Relaxed surfaces of NiSnIn5Cu2 (P3m1)

Miller indices refer to the conventional cell with roughly a = 4.4 Å, c = 10.8 Å. A slab's termination, or an adsorbate's site, needn't be the most stable one. Unless it was free, the lattice is the bulk crystal's, which may come from another functional.

A (0001) slab with H added as an adsorbate (Cu6HIn15Ni3Sn3), relaxed in r2SCAN with the first 15 atoms held:
28
Lattice="0 7.6766 0 -6.6482 3.8383 0 0 0 23.3337" pbc="T T F"
In -2.216 1.279 5.829
In -4.432 5.118 5.829
In 0 5.118 5.829
Cu -4.432 2.559 6.92
Cu 0 2.559 6.92
Cu -2.216 6.397 6.92
Sn 0 0 7.788
Sn -2.216 3.838 7.788
Sn -4.432 7.677 7.788
In -4.432 2.559 9.671
In 0 2.559 9.671
In -2.216 6.397 9.671
Ni 0 0 10.414
Ni -2.216 3.838 10.414
Ni -4.432 7.677 10.414
In -2.215 1.283 11.349
In -0.003 5.115 11.349
In -4.434 5.119 11.364
In -2.252 3.859 13.09
In -4.403 7.661 13.065
In -6.62 11.498 13.065
Cu -2.168 1.27 14.1
Cu -6.616 8.919 14.1
Cu -4.42 5.111 14.204
In -2.131 6.43 15.016
In -4.418 10.145 15.016
In -0.055 2.59 15.083
H -5.022 5.459 15.654

A (0001) slab with H added as an adsorbate (Cu6HIn15Ni3Sn3), relaxed in r2SCAN with the first 15 atoms held:
28
Lattice="0 7.6766 0 -6.6482 3.8383 0 0 0 23.3337" pbc="T T F"
In -4.432 2.559 5.837
In 0 2.559 5.837
In -2.216 6.397 5.837
Cu -2.216 1.279 6.784
Cu -4.432 5.118 6.784
Cu 0 5.118 6.784
In 0 0 7.744
In -2.216 3.838 7.744
In -4.432 7.677 7.744
In -2.216 1.279 9.535
In -4.432 5.118 9.535
In 0 5.118 9.535
Ni 0 0 10.42
Ni -2.216 3.838 10.42
Ni -4.432 7.677 10.42
In -4.432 2.568 11.225
In 0 2.556 11.207
In -2.216 6.395 11.207
Sn -2.215 3.798 13.02
Sn -0.001 7.636 13.02
Sn -4.432 7.735 13.033
Cu -6.638 6.344 13.961
Cu -2.226 6.344 13.961
Cu -4.432 10.223 14.081
In -0.06 5.048 15.039
In -4.432 5.211 15.02
In -2.156 8.886 15.039
H -4.432 3.256 15.524

A (0001) slab with H added as an adsorbate (Cu6HIn15Ni3Sn3), relaxed in r2SCAN with the first 15 atoms held:
28
Lattice="0 7.6766 0 -6.6482 3.8383 0 0 0 23.3337" pbc="T T F"
In -4.432 2.559 5.837
In 0 2.559 5.837
In -2.216 6.397 5.837
Cu -2.216 1.279 6.784
Cu -4.432 5.118 6.784
Cu 0 5.118 6.784
In 0 0 7.744
In -2.216 3.838 7.744
In -4.432 7.677 7.744
In -2.216 1.279 9.535
In -4.432 5.118 9.535
In 0 5.118 9.535
Ni 0 0 10.42
Ni -2.216 3.838 10.42
Ni -4.432 7.677 10.42
In -4.432 2.565 11.14
In -6.642 6.394 11.14
In -2.222 6.394 11.14
Sn -6.642 3.842 13.057
Sn -2.222 3.842 13.057
Sn -4.432 7.669 13.057
Cu -0.025 2.573 13.857
Cu -2.191 6.412 13.857
Cu -4.432 10.206 13.857
In -4.432 5.118 14.793
In -2.216 1.279 15.053
In 0 5.118 15.053
H -4.432 5.118 16.524

A (0001) slab with CO added as an adsorbate (CCu6In15Ni3OSn3), relaxed in r2SCAN with the first 15 atoms held:
29
Lattice="0 7.6766 0 -6.6482 3.8383 0 0 0 23.3337" pbc="T T F"
In -2.216 1.279 5.829
In -4.432 5.118 5.829
In 0 5.118 5.829
Cu -4.432 2.559 6.92
Cu 0 2.559 6.92
Cu -2.216 6.397 6.92
Sn 0 0 7.788
Sn -2.216 3.838 7.788
Sn -4.432 7.677 7.788
In -4.432 2.559 9.671
In 0 2.559 9.671
In -2.216 6.397 9.671
Ni 0 0 10.414
Ni -2.216 3.838 10.414
Ni -4.432 7.677 10.414
In -4.432 5.117 11.343
In -0.001 5.118 11.343
In -2.217 8.955 11.302
In -2.216 3.75 13.068
In -4.361 7.717 13.067
In -0.073 7.718 13.067
Cu -4.432 5.116 14.056
Cu -6.647 8.953 14.057
Cu -2.217 8.953 14.335
In -2.215 6.192 15.004
In -6.476 6.493 15.01
In -4.609 10.336 15.009
C -2.233 8.941 16.196
O -2.241 8.932 17.347

A (0001) slab with CO added as an adsorbate (CCu6In15Ni3OSn3), relaxed in r2SCAN with the first 15 atoms held:
29
Lattice="0 7.6766 0 -6.6482 3.8383 0 0 0 23.3337" pbc="T T F"
In -4.432 2.559 5.837
In 0 2.559 5.837
In -2.216 6.397 5.837
Cu -2.216 1.279 6.784
Cu -4.432 5.118 6.784
Cu 0 5.118 6.784
In 0 0 7.744
In -2.216 3.838 7.744
In -4.432 7.677 7.744
In -2.216 1.279 9.535
In -4.432 5.118 9.535
In 0 5.118 9.535
Ni 0 0 10.42
Ni -2.216 3.838 10.42
Ni -4.432 7.677 10.42
In -4.432 2.559 11.203
In 0 2.559 11.201
In -2.216 6.397 11.203
Sn 0 0.094 13.033
Sn -2.135 3.791 13.033
Sn -4.513 7.63 13.033
Cu -4.432 2.559 13.903
Cu -2.216 6.397 13.903
Cu 0 2.559 14.232
In -4.219 4.994 15.035
In 0 5.364 15.035
In -2.429 8.833 15.035
C 0.001 2.559 16.098
O -6.647 6.397 17.248
